Relaxed structures: I41/amd Sn(100) on P42/mnm TaO2(101)

3 cells of Sn(100) on 2 of TaO2(101), with [010] along [10-1]; the film is strained by +3.6% and −2.1% in the plane and +0.0% along its normal. The learned potential PET-MAD placed the film on the substrate, for up to three pairs of terminations. DFT then relaxed up to 6 Å on each side of the interface, with the rest of the substrate held and the rest of the film rigid, and the same atoms of each slab alone.

The interface (O40Sn24Ta20), relaxed in r2SCAN+rVV10:
84
Lattice="0 5.7118 0 -9.896 0 0 0 0 35.84" pbc="T T F"
O -8.772 1.908 6.715
O -3.824 1.908 6.715
O -8.538 4.767 6.709
O -3.59 4.767 6.709
Ta -9.723 0.265 7.479
Ta -4.775 0.265 7.479
Ta -7.594 3.123 7.485
Ta -2.646 3.123 7.485
O -6.333 1.541 7.914
O -1.385 1.541 7.914
O -6.033 4.396 7.902
O -1.085 4.396 7.902
O -8.798 0.512 9.241
O -3.85 0.512 9.241
O -8.523 3.368 9.247
O -3.575 3.368 9.247
Ta -7.329 1.776 9.742
Ta -2.381 1.776 9.742
Ta -5.043 4.629 9.738
Ta -0.095 4.629 9.738
O -6.448 0.023 10.579
O -1.5 0.023 10.579
O -5.923 2.878 10.581
O -0.975 2.878 10.581
O -8.368 1.676 11.604
O -3.42 1.676 11.604
O -8.95 4.53 11.602
O -4.002 4.53 11.602
Ta -4.948 2.851 12.357
Ta 0 2.851 12.357
Ta -7.422 5.707 12.357
Ta -2.474 5.707 12.357
O -5.985 1.198 12.934
O -1.045 1.21 12.922
O -6.384 4.054 12.934
O -1.428 4.066 12.923
O -8.502 0.272 14.146
O -3.539 0.268 14.147
O -8.831 3.123 14.148
O -3.868 3.127 14.146
Ta -4.992 1.533 14.714
Ta -0.055 1.531 14.712
Ta -7.378 4.388 14.714
Ta -2.419 4.387 14.712
O -6.484 2.604 15.482
O -1.53 2.613 15.521
O -5.886 5.46 15.482
O -0.944 5.469 15.522
O -8.959 1.492 16.576
O -3.954 1.489 16.576
O -8.416 4.346 16.576
O -3.41 4.349 16.576
Ta -7.41 2.425 17.314
Ta -2.46 2.467 17.34
Ta -4.96 5.281 17.314
Ta -0.014 5.322 17.341
O -6.369 0.983 17.678
O -6.001 3.84 17.678
O -1.422 1.022 17.798
O -1.053 3.878 17.798
Sn -8.602 0.115 20.018
Sn -3.764 2.971 20.018
Sn -4.684 0.123 20.171
Sn -7.681 2.979 20.171
Sn -0.779 2.827 20.595
Sn -1.691 5.683 20.594
Sn -8.938 0.091 23.048
Sn -5.615 0.076 23.025
Sn -6.746 2.932 23.025
Sn -3.423 2.946 23.048
Sn -2.425 0.089 23.322
Sn -0.038 2.945 23.322
Sn -8.39 0.061 26.104
Sn -5.091 0.061 26.104
Sn -1.792 0.061 26.104
Sn -7.27 2.918 26.103
Sn -3.971 2.918 26.103
Sn -0.673 2.918 26.103
Sn -8.809 0.064 29.051
Sn -5.51 0.064 29.051
Sn -2.212 0.064 29.051
Sn -6.853 2.921 29.051
Sn -3.554 2.921 29.051
Sn -0.255 2.921 29.051

The strained slab of I41/amd Sn(100) alone (Sn24), relaxed in r2SCAN+rVV10:
24
Lattice="0 5.7118 0 -9.896 0 0 0 0 22.4" pbc="T T F"
Sn -8.578 0.114 6.823
Sn -5.279 0.114 6.824
Sn -1.981 0.114 6.823
Sn -7.08 2.97 6.822
Sn -3.781 2.97 6.821
Sn -0.482 2.97 6.821
Sn -8.803 0.113 9.716
Sn -5.505 0.113 9.717
Sn -2.206 0.113 9.716
Sn -6.856 2.969 9.715
Sn -3.557 2.969 9.714
Sn -0.258 2.969 9.715
Sn -8.389 0.111 12.667
Sn -5.091 0.111 12.667
Sn -1.792 0.111 12.667
Sn -7.27 2.968 12.665
Sn -3.971 2.968 12.665
Sn -0.672 2.968 12.665
Sn -8.809 0.114 15.614
Sn -5.51 0.114 15.614
Sn -2.211 0.114 15.614
Sn -6.852 2.971 15.613
Sn -3.554 2.971 15.613
Sn -0.255 2.971 15.613
